Relaxed surfaces of HfTi4N5 (P63/mmc)

Miller indices refer to the conventional cell with roughly a = 3.0 Å, c = 25.4 Å. A slab's termination, or an adsorbate's site, needn't be the most stable one. Unless it was free, the lattice is the bulk crystal's, which may come from another functional.

A (10-13) slab (10 Hf, 50 N and 40 Ti atoms), relaxed in r2SCAN with the first 67 atoms held:
100
Lattice="3.0234 0 0 1.5117 26.2251 0 0 0 32.0572" pbc="T T F"
N 1.512 6.737 11.968
Ti 1.512 13.064 12.125
N 1.512 24.889 12.178
N 3.023 22.304 12.281
Ti 3.023 5.319 12.438
N 1.512 19.719 12.385
N 3.023 17.161 12.496
N 3.023 11.646 12.595
N 1.512 3.917 12.913
Ti 1.512 10.211 13.059
Hf 3.023 2.308 13.322
Ti 3.023 25.784 13.374
N 3.023 8.799 13.53
Ti 1.512 23.193 13.475
Ti 3.023 20.63 13.586
Hf 3.023 15.29 13.739
Ti 1.512 18.039 13.687
Ti 1.512 7.387 14.002
N 1.512 13.681 14.148
N 3.023 5.952 14.466
N 3.023 0.438 14.565
Ti 3.023 12.28 14.623
N 3.023 24.105 14.676
N 1.512 21.52 14.78
Ti 1.512 4.534 14.936
N 3.023 18.934 14.883
N 1.512 16.376 14.994
N 1.512 10.862 15.093
N 3.023 3.133 15.411
Ti 3.023 9.427 15.557
Hf 1.512 1.524 15.82
Ti 1.512 25 15.872
N 1.512 8.015 16.029
Ti 3.023 22.409 15.973
Ti 1.512 19.846 16.084
Hf 1.512 14.506 16.237
Ti 3.023 17.255 16.185
Ti 3.023 6.603 16.5
N 3.023 12.897 16.646
N 1.512 5.168 16.964
Ti 1.512 11.495 17.121
N 3.023 25.879 17.063
N 1.512 23.321 17.174
N 3.023 20.735 17.278
Ti 3.023 3.75 17.434
N 1.512 18.15 17.381
N 3.023 15.592 17.493
N 3.023 10.077 17.591
N 1.512 2.349 17.909
Ti 1.512 8.643 18.055
Hf 3.023 0.74 18.319
Ti 3.023 24.216 18.37
N 3.023 7.231 18.527
Ti 1.512 21.625 18.472
Ti 3.023 19.062 18.582
Hf 3.023 13.722 18.735
Ti 1.512 16.471 18.683
Ti 1.512 5.818 18.998
N 1.512 12.113 19.145
N 3.023 4.384 19.463
Ti 3.023 10.711 19.619
N 1.512 25.094 19.561
N 3.023 22.536 19.673
N 1.512 19.951 19.776
Ti 1.512 2.966 19.932
N 3.023 17.366 19.879
N 1.512 9.293 20.089
N 3.023 18.631 7.75
Ti 1.512 19.382 8.69
Hf 3.023 16.784 8.76
N 1.512 15.213 9.026
Ti 3.023 13.842 9.731
N 3.023 20.491 9.914
N 1.512 17.884 9.973
N 1.512 12.405 10.064
Ti 3.023 11.029 10.696
N 1.512 9.557 11.001
Ti 1.512 21.3 11.028
Hf 1.512 16.069 11.226
Ti 3.023 18.793 11.235
Ti 3.023 23.942 11.225
Ti 3.023 8.205 11.633
N 3.023 14.46 11.63
N 3.023 1.572 20.428
Ti 3.023 7.826 20.424
Ti 1.512 23.453 20.813
Hf 3.023 26.189 20.835
Ti 1.512 18.394 21
N 1.512 6.474 21.056
Ti 3.023 20.828 21.167
Ti 3.023 5.002 21.36
N 1.512 3.627 21.991
N 3.023 19.116 21.983
N 1.512 21.828 22.144
N 3.023 24.374 22.084
Ti 3.023 2.191 22.328
N 1.512 0.828 23.035
Hf 1.512 25.49 23.299
Ti 3.023 22.894 23.377
N 1.512 23.65 24.313

A (10-17) slab (10 Hf, 50 N and 40 Ti atoms), relaxed in r2SCAN with the first 36 atoms held:
100
Lattice="3.0234 0 0 1.5117 31.0159 0 0 0 24.9461" pbc="T T F"
N 3.023 0.907 10.681
Ti 1.512 2.415 10.703
N 3.023 3.903 10.712
Ti 1.512 5.392 10.72
N 3.023 6.9 10.743
N 1.512 28.949 10.666
Ti 3.023 30.429 10.668
Ti 1.512 8.394 10.755
N 3.023 9.873 10.757
Hf 1.512 11.528 10.888
N 3.023 16.157 11.033
Ti 1.512 20.642 11.073
N 3.023 25.123 11.109
Ti 3.023 14.148 11.725
N 1.512 18.638 11.768
Ti 3.023 23.128 11.811
N 3.023 12.152 12.427
Ti 1.512 16.633 12.463
N 3.023 21.118 12.503
Hf 1.512 25.747 12.648
Ti 3.023 0.867 12.815
N 1.512 2.356 12.824
Ti 3.023 3.845 12.833
N 3.023 27.402 12.779
Ti 1.512 28.882 12.781
N 3.023 30.376 12.793
N 1.512 5.353 12.855
Ti 3.023 6.846 12.868
N 1.512 8.326 12.87
Hf 3.023 9.981 13
N 1.512 14.61 13.145
Ti 3.023 19.095 13.185
N 1.512 23.576 13.222
Ti 1.512 12.6 13.837
N 3.023 17.09 13.88
Ti 1.512 21.581 13.924
Ti 3.023 17.059 7.721
N 1.512 21.562 7.728
Ti 3.023 26.156 7.818
N 3.023 15.192 8.235
Ti 1.512 19.763 8.312
N 3.023 24.286 8.375
Hf 1.512 28.963 8.431
N 3.023 30.546 8.439
N 1.512 2.476 8.55
N 1.512 11.455 8.545
N 1.512 5.451 8.557
N 1.512 8.459 8.608
Ti 3.023 0.985 8.68
Ti 3.023 3.968 8.716
Ti 3.023 6.931 8.745
Ti 3.023 22.259 8.71
Ti 3.023 9.953 8.759
Hf 3.023 13.087 8.786
N 1.512 17.632 8.908
N 1.512 26.684 8.991
Ti 1.512 15.636 9.616
N 3.023 20.159 9.637
Ti 1.512 24.639 9.722
N 1.512 13.664 10.288
Ti 3.023 18.118 10.316
N 1.512 22.651 10.362
Hf 3.023 27.301 10.52
N 1.512 10.581 14.567
Ti 3.023 15.129 14.595
N 1.512 19.605 14.624
Hf 3.023 24.202 14.754
N 3.023 0.809 14.92
Ti 1.512 2.297 14.932
N 3.023 3.79 14.949
N 1.512 25.862 14.893
Ti 3.023 27.356 14.875
N 1.512 28.832 14.89
Ti 3.023 30.328 14.905
Ti 1.512 5.294 14.988
N 3.023 6.741 14.983
Hf 1.512 8.407 15.131
N 3.023 13.101 15.234
Ti 1.512 17.636 15.24
N 3.023 22.037 15.373
N 1.512 15.61 15.995
Ti 3.023 10.85 16.229
Ti 3.023 20.035 16.341
N 3.023 8.91 16.606
Ti 1.512 13.421 16.582
N 3.023 17.996 16.615
Hf 1.512 22.695 16.841
Ti 3.023 0.75 16.917
Ti 1.512 25.805 16.88
Ti 1.512 28.801 16.888
Ti 3.023 3.75 16.953
N 3.023 27.287 17.033
N 1.512 2.24 17.087
N 3.023 24.295 17.092
N 3.023 30.291 17.078
N 1.512 5.182 17.196
Hf 3.023 6.806 17.154
N 1.512 11.653 17.174
Ti 3.023 16.173 17.174
N 1.512 20.683 17.339

A (20-23) slab (16 Hf, 80 N and 64 Ti atoms), relaxed in r2SCAN with the first 100 atoms held:
160
Lattice="3.0234 0 0 1.5117 50.6549 0 0 0 30.3045" pbc="T T F"
Ti 3.023 35.345 11.728
Hf 1.512 30.221 11.808
Ti 3.023 47.975 11.944
N 3.023 16.061 12.235
N 1.512 21.365 12.184
N 1.512 11.141 12.347
Ti 3.023 27.51 12.266
N 3.023 38.943 12.293
N 1.512 33.995 12.4
Ti 1.512 45.427 12.428
N 1.512 0.917 12.509
N 3.023 18.851 12.673
Ti 1.512 24.963 12.749
Ti 1.512 14.745 12.912
Hf 3.023 42.716 12.885
Ti 3.023 9.814 13.022
Ti 1.512 37.592 12.965
N 1.512 49.031 12.993
Hf 1.512 4.691 13.101
Ti 3.023 32.662 13.074
Ti 3.023 22.444 13.237
N 1.512 28.555 13.313
N 1.512 41.185 13.529
N 3.023 46.489 13.478
Ti 3.023 1.98 13.559
N 3.023 13.412 13.586
N 3.023 36.266 13.64
N 1.512 8.464 13.693
Ti 1.512 19.897 13.721
N 3.023 26.042 13.802
N 1.512 31.346 13.751
N 1.512 43.976 13.967
Ti 3.023 50.087 14.042
Hf 3.023 17.185 14.179
Ti 3.023 39.869 14.206
Ti 1.512 12.062 14.258
N 1.512 23.5 14.287
Ti 1.512 34.939 14.315
Ti 3.023 7.131 14.368
Hf 3.023 29.815 14.394
Ti 1.512 47.569 14.531
N 1.512 3.025 14.606
N 1.512 15.655 14.822
N 3.023 20.959 14.771
N 3.023 10.735 14.933
Ti 1.512 27.104 14.852
N 1.512 38.536 14.88
N 1.512 5.816 15.044
N 3.023 33.589 14.987
Ti 3.023 45.021 15.014
N 3.023 0.511 15.095
N 1.512 18.445 15.26
Ti 3.023 24.557 15.336
Ti 3.023 14.339 15.499
Hf 1.512 42.31 15.472
Ti 1.512 9.408 15.608
Ti 3.023 37.186 15.551
N 3.023 48.625 15.58
Hf 3.023 4.285 15.688
Ti 1.512 32.256 15.661
Ti 1.512 22.038 15.824
N 3.023 28.149 15.9
Ti 1.512 1.574 16.146
N 3.023 40.779 16.115
N 1.512 46.083 16.064
N 1.512 13.006 16.173
N 1.512 35.86 16.227
N 3.023 8.058 16.28
Ti 3.023 19.491 16.308
N 3.023 30.94 16.338
N 1.512 25.636 16.389
N 3.023 43.57 16.553
Ti 1.512 49.681 16.629
Ti 3.023 11.656 16.845
Hf 1.512 16.779 16.765
Ti 1.512 39.463 16.792
N 3.023 23.094 16.873
Ti 3.023 34.533 16.902
Ti 1.512 6.725 16.954
Hf 1.512 29.409 16.981
Ti 3.023 47.163 17.117
N 3.023 2.619 17.193
N 3.023 15.249 17.409
N 1.512 20.553 17.358
Ti 3.023 26.698 17.439
N 1.512 10.329 17.52
N 3.023 38.13 17.466
N 3.023 5.41 17.631
N 1.512 33.183 17.573
Ti 1.512 44.615 17.601
N 1.512 0.105 17.682
Ti 1.512 24.151 17.922
Ti 1.512 13.933 18.086
Ti 1.512 36.78 18.138
Ti 3.023 9.002 18.195
Ti 3.023 31.85 18.248
N 1.512 48.219 18.167
Hf 1.512 3.879 18.274
Ti 3.023 21.632 18.411
N 1.512 27.743 18.486
N 3.023 19.602 7.756
Hf 3.023 43.491 7.845
N 1.512 41.964 8.297
Ti 1.512 20.48 8.573
N 1.512 44.808 8.733
Hf 3.023 17.929 9.033
Ti 3.023 40.698 9.163
N 1.512 16.412 9.53
N 3.023 21.761 9.622
N 1.512 39.319 9.69
Ti 3.023 45.764 9.939
N 1.512 19.191 10.072
Hf 1.512 43.115 10.295
Ti 3.023 15.177 10.433
Ti 3.023 25.374 10.416
Ti 3.023 38.05 10.501
Ti 1.512 22.728 10.59
N 3.023 41.577 10.938
N 1.512 46.904 10.869
N 1.512 13.801 10.975
N 1.512 36.626 10.994
Ti 3.023 20.28 11.178
N 1.512 26.476 11.182
N 3.023 44.383 11.366
Hf 1.512 17.585 11.577
N 3.023 23.882 11.691
Ti 1.512 40.246 11.651
Ti 1.512 50.525 11.692
Ti 3.023 12.537 11.798
N 3.023 45.551 18.635
Ti 3.023 1.169 18.679
N 3.023 12.662 18.812
N 1.512 7.675 18.854
N 3.023 25.235 18.854
N 3.023 35.526 18.871
N 1.512 30.52 18.962
N 1.512 22.54 19.159
Ti 1.512 11.253 19.295
Ti 1.512 34.112 19.341
Ti 3.023 49.243 19.372
Ti 3.023 6.35 19.506
Ti 1.512 46.818 19.601
N 1.512 2.256 19.802
Hf 3.023 28.996 19.795
Ti 1.512 26.378 19.96
N 3.023 10.006 20.1
N 3.023 32.907 20.101
N 1.512 5.018 20.244
N 1.512 50.365 20.19
N 3.023 47.654 20.453
Ti 1.512 8.611 20.618
N 3.023 27.186 20.803
Ti 1.512 31.435 20.756
Hf 3.023 3.509 21.08
Ti 1.512 0.902 21.259
N 3.023 30.405 21.314
N 3.023 7.418 21.379
Ti 1.512 5.948 22.031
N 3.023 1.705 22.1
N 3.023 4.922 22.595

A (20-21) slab (16 Hf, 80 N and 64 Ti atoms), relaxed in r2SCAN with the first 100 atoms held:
160
Lattice="3.0234 0 0 1.5117 50.1107 0 0 0 30.1087" pbc="T T F"
Ti 3.023 15.863 11.722
Ti 1.512 0.885 11.812
N 1.512 34.82 11.84
Ti 3.023 21.07 11.994
Ti 1.512 38.457 12.03
N 3.023 24.713 12.185
N 1.512 42.089 12.22
Ti 1.512 10.97 12.34
Ti 3.023 28.356 12.375
N 1.512 44.91 12.368
N 1.512 14.607 12.53
Ti 3.023 33.564 12.648
Ti 1.512 48.541 12.558
N 3.023 2.068 12.748
Hf 1.512 18.421 12.73
N 3.023 37.207 12.838
Hf 3.023 5.882 12.947
N 1.512 22.235 12.929
Ti 3.023 40.85 13.029
N 3.023 9.696 13.147
Ti 1.512 25.872 13.119
Ti 3.023 13.333 13.337
N 1.512 29.504 13.309
Ti 3.023 46.057 13.302
N 3.023 16.965 13.527
N 1.512 32.325 13.457
N 3.023 49.7 13.492
Ti 1.512 35.957 13.647
Ti 1.512 3.233 13.683
N 3.023 19.786 13.675
N 1.512 39.594 13.837
Ti 3.023 23.418 13.865
Ti 1.512 8.44 13.955
Hf 1.512 43.408 14.037
N 1.512 12.083 14.146
N 3.023 27.054 14.055
N 1.512 47.222 14.237
Ti 1.512 15.726 14.336
Hf 3.023 30.869 14.255
Ti 3.023 0.748 14.427
N 3.023 34.683 14.454
N 3.023 4.38 14.617
Ti 1.512 20.934 14.609
Ti 3.023 38.32 14.645
N 3.023 7.201 14.764
N 1.512 24.576 14.8
N 3.023 41.952 14.835
Ti 3.023 10.833 14.954
Ti 1.512 28.219 14.99
N 3.023 44.773 14.982
N 3.023 14.47 15.145
Ti 3.023 48.405 15.172
Hf 3.023 18.284 15.344
Ti 1.512 33.427 15.263
N 1.512 1.931 15.363
N 3.023 22.099 15.544
N 1.512 37.07 15.453
Hf 1.512 5.745 15.562
Ti 1.512 40.713 15.644
Ti 3.023 25.735 15.734
N 1.512 9.559 15.762
N 3.023 29.367 15.924
Ti 1.512 45.92 15.916
Ti 1.512 13.196 15.952
N 1.512 16.828 16.142
N 3.023 32.188 16.072
N 1.512 49.563 16.107
Ti 3.023 3.096 16.298
N 1.512 19.649 16.29
Ti 3.023 35.82 16.262
Ti 1.512 23.281 16.48
N 3.023 39.457 16.452
Ti 3.023 8.303 16.57
N 1.512 26.918 16.67
Hf 3.023 43.271 16.652
N 3.023 11.946 16.761
Hf 1.512 30.732 16.87
N 3.023 47.085 16.851
Ti 1.512 0.612 17.042
Ti 3.023 15.589 16.951
N 1.512 34.546 17.069
N 1.512 4.243 17.232
Ti 3.023 20.797 17.224
Ti 1.512 38.183 17.259
N 1.512 7.064 17.379
N 3.023 24.44 17.414
N 1.512 41.815 17.449
Ti 1.512 10.696 17.569
Ti 3.023 28.083 17.605
N 1.512 44.636 17.597
N 1.512 14.333 17.76
Ti 1.512 48.268 17.787
Ti 3.023 33.29 17.877
N 3.023 1.794 17.977
N 3.023 36.933 18.068
Hf 3.023 5.608 18.177
N 1.512 21.962 18.159
Ti 1.512 25.599 18.349
Ti 3.023 40.576 18.259
N 3.023 9.423 18.377
Hf 1.512 18.636 7.612
N 3.023 17.172 8.228
N 3.023 20.032 8.349
Hf 1.512 43.677 8.937
Ti 1.512 16.004 9.221
Ti 1.512 21.091 9.448
N 3.023 42.21 9.542
N 3.023 45.073 9.693
N 1.512 25.024 9.847
N 3.023 14.704 9.892
Hf 3.023 18.533 10.099
N 3.023 22.306 10.271
N 1.512 37.203 10.507
Ti 1.512 41.043 10.53
Ti 3.023 25.94 10.617
Ti 1.512 13.534 10.841
Ti 1.512 46.131 10.796
N 1.512 17.088 10.894
N 1.512 19.912 11.036
Ti 1.512 23.534 11.056
Ti 3.023 36.201 11.117
N 1.512 50.012 11.161
N 3.023 39.794 11.257
Hf 3.023 43.546 11.417
N 3.023 12.169 11.48
N 1.512 27.256 11.492
N 3.023 47.303 11.646
Hf 1.512 31.006 11.692
Ti 3.023 13.023 18.43
Ti 3.023 45.846 18.393
N 1.512 29.242 18.583
N 1.512 32.014 18.728
N 3.023 49.427 18.713
Ti 1.512 2.968 18.87
Ti 3.023 23.093 18.855
Ti 1.512 35.595 18.877
N 1.512 39.399 19.142
Ti 1.512 8.185 19.15
N 3.023 26.684 19.226
N 1.512 11.876 19.37
N 1.512 46.893 19.475
N 3.023 34.483 19.649
Ti 3.023 38.14 19.628
Ti 3.023 0.569 19.666
Hf 3.023 30.564 19.702
N 3.023 4.152 19.873
N 3.023 6.93 20.018
Ti 3.023 10.538 20.027
Ti 3.023 48.062 20.132
Ti 1.512 27.991 20.162
Ti 1.512 33.069 20.437
N 1.512 1.598 20.539
N 1.512 9.432 20.907
N 3.023 28.878 20.917
Hf 1.512 5.498 21.005
N 3.023 32.114 21.092
Ti 3.023 2.928 21.457
Ti 3.023 8.028 21.701
N 1.512 3.811 22.213
N 1.512 7.067 22.367

A (10-17) slab (20 Hf, 100 N and 80 Ti atoms), relaxed in r2SCAN with the first 80 atoms held:
200
Lattice="6.0468 0 0 1.5117 31.0159 0 0 0 26.34" pbc="T T F"
Ti 1.512 20.642 11.073
Ti 4.535 20.642 11.073
N 3.023 25.123 11.109
N 6.047 25.123 11.109
Ti 3.023 14.148 11.725
Ti 6.047 14.148 11.725
N 1.512 18.638 11.768
N 4.535 18.638 11.768
Ti 3.023 23.128 11.811
Ti 6.047 23.128 11.811
N 3.023 12.152 12.427
N 6.047 12.152 12.427
Ti 1.512 16.633 12.463
Ti 4.535 16.633 12.463
N 3.023 21.118 12.503
N 6.047 21.118 12.503
Hf 1.512 25.747 12.648
Hf 4.535 25.747 12.648
Ti 3.023 0.867 12.815
Ti 6.047 0.867 12.815
N 1.512 2.356 12.824
N 4.535 2.356 12.824
Ti 3.023 3.845 12.833
Ti 6.047 3.845 12.833
N 3.023 27.402 12.779
N 6.047 27.402 12.779
Ti 1.512 28.882 12.781
Ti 4.535 28.882 12.781
N 3.023 30.376 12.793
N 6.047 30.376 12.793
N 1.512 5.353 12.855
N 4.535 5.353 12.855
Ti 3.023 6.846 12.868
Ti 6.047 6.846 12.868
N 1.512 8.326 12.87
N 4.535 8.326 12.87
Hf 3.023 9.981 13
Hf 6.047 9.981 13
N 1.512 14.61 13.145
N 4.535 14.61 13.145
Ti 3.023 19.095 13.185
Ti 6.047 19.095 13.185
N 1.512 23.576 13.222
N 4.535 23.576 13.222
Ti 1.512 12.6 13.837
Ti 4.535 12.6 13.837
N 3.023 17.09 13.88
N 6.047 17.09 13.88
Ti 1.512 21.581 13.924
Ti 4.535 21.581 13.924
N 1.512 10.605 14.539
N 4.535 10.605 14.539
Ti 3.023 15.086 14.576
Ti 6.047 15.086 14.576
N 1.512 19.571 14.615
N 4.535 19.571 14.615
Hf 3.023 24.2 14.76
Hf 6.047 24.2 14.76
N 3.023 0.809 14.936
N 6.047 0.809 14.936
Ti 1.512 2.298 14.945
Ti 4.535 2.298 14.945
N 1.512 25.855 14.891
N 4.535 25.855 14.891
Ti 3.023 27.335 14.893
Ti 6.047 27.335 14.893
N 1.512 28.828 14.905
N 4.535 28.828 14.905
Ti 3.023 30.336 14.928
Ti 6.047 30.336 14.928
N 3.023 3.805 14.968
N 6.047 3.805 14.968
Ti 1.512 5.299 14.98
Ti 4.535 5.299 14.98
N 3.023 6.779 14.982
N 6.047 6.779 14.982
Hf 1.512 8.434 15.112
Hf 4.535 8.434 15.112
N 3.023 13.062 15.257
N 6.047 13.062 15.257
Ti 5.978 17.083 7.832
N 1.553 21.584 7.792
Ti 6.045 26.217 7.861
N 6.053 15.242 8.238
N 6.048 24.308 8.368
Hf 1.485 28.986 8.442
Hf 4.562 28.988 8.438
N 3.024 30.542 8.401
N 1.498 11.43 8.534
N 4.552 11.425 8.534
Ti 1.441 19.779 8.466
N 6.046 30.558 8.473
N 1.511 2.485 8.555
N 4.534 2.481 8.561
N 1.512 5.442 8.573
N 4.536 5.441 8.574
N 1.515 8.434 8.61
N 4.532 8.432 8.609
Ti 3.013 0.991 8.692
Ti 6.057 0.99 8.693
Ti 3.023 3.957 8.731
Ti 6.047 3.962 8.732
Ti 3.023 6.92 8.76
Ti 6.047 6.937 8.76
Ti 3.025 9.886 8.761
Ti 6.047 9.943 8.751
Hf 3.027 12.916 8.813
Hf 6.057 13.118 8.756
N 1.455 17.684 8.877
Ti 6.209 22.355 8.932
N 1.492 26.73 8.932
N 4.56 26.715 8.938
N 4.577 17.557 8.962
Ti 2.936 22.078 9.065
Ti 1.484 15.711 9.66
Ti 4.554 15.651 9.694
N 2.981 20.176 9.666
N 6.075 20.206 9.667
Ti 4.572 24.71 9.73
Ti 1.477 24.774 9.745
Ti 3.029 18.126 10.244
N 1.514 13.687 10.268
N 4.541 13.668 10.271
N 4.544 22.654 10.345
Ti 6.021 18.2 10.411
N 1.525 22.685 10.375
Hf 3.024 27.268 10.431
Hf 6.044 27.332 10.543
N 1.517 28.957 10.627
N 4.531 28.956 10.625
N 3.023 0.915 10.698
N 6.047 0.914 10.698
Ti 1.512 2.42 10.717
Ti 4.536 2.418 10.718
N 3.024 3.904 10.728
N 6.046 3.903 10.73
Ti 1.508 5.394 10.742
Ti 4.537 5.393 10.739
N 3.025 9.875 10.742
N 6.05 9.879 10.731
Ti 3.025 30.428 10.656
Ti 6.045 30.438 10.672
N 3.024 6.899 10.755
N 6.046 6.898 10.756
Ti 1.508 8.381 10.78
Ti 4.541 8.382 10.777
Hf 1.517 11.544 10.878
Hf 4.536 11.546 10.876
N 3.029 16.15 11.038
N 6.049 16.126 11.055
Ti 1.517 17.595 15.188
Ti 4.505 17.589 15.37
N 3.009 22.055 15.37
N 6.063 22.056 15.37
Ti 3.048 10.964 15.906
N 1.501 15.558 15.992
N 4.518 15.601 16.032
Ti 6.033 11.092 16.083
Ti 3.112 20.104 16.171
Ti 5.984 20.101 16.157
N 3.001 8.993 16.642
N 6.088 9.012 16.642
Ti 1.552 13.48 16.61
Ti 4.528 13.604 16.587
N 2.976 18.046 16.704
N 6.092 18.053 16.684
Ti 3.025 0.754 16.932
Ti 6.046 0.751 16.933
Hf 1.516 22.629 16.855
Hf 4.54 22.719 16.856
Ti 1.513 25.782 16.888
Ti 4.536 25.813 16.89
Ti 1.511 28.789 16.899
Ti 4.534 28.797 16.899
Ti 3.043 3.728 16.962
Ti 6.027 3.726 16.961
N 6.045 27.278 17.045
N 1.511 2.238 17.095
N 4.536 2.232 17.112
N 1.512 5.147 17.109
N 3.013 24.284 17.107
N 6.058 24.285 17.107
N 3.025 27.28 17.05
N 3.023 30.283 17.085
N 6.047 30.282 17.089
N 4.535 5.185 17.232
Hf 2.964 6.784 17.281
Hf 6.109 6.781 17.283
N 4.486 11.67 17.324
Ti 6.153 16.151 17.301
N 4.543 20.689 17.295
N 1.571 11.496 17.442
Ti 2.858 15.931 17.422
N 1.517 20.507 17.408
Ti 1.521 9.343 17.831
Ti 1.542 18.498 17.86
N 3.02 13.977 18.007
Ti 3.087 12.157 18.453
N 1.513 7.621 18.588
N 1.457 16.672 18.571
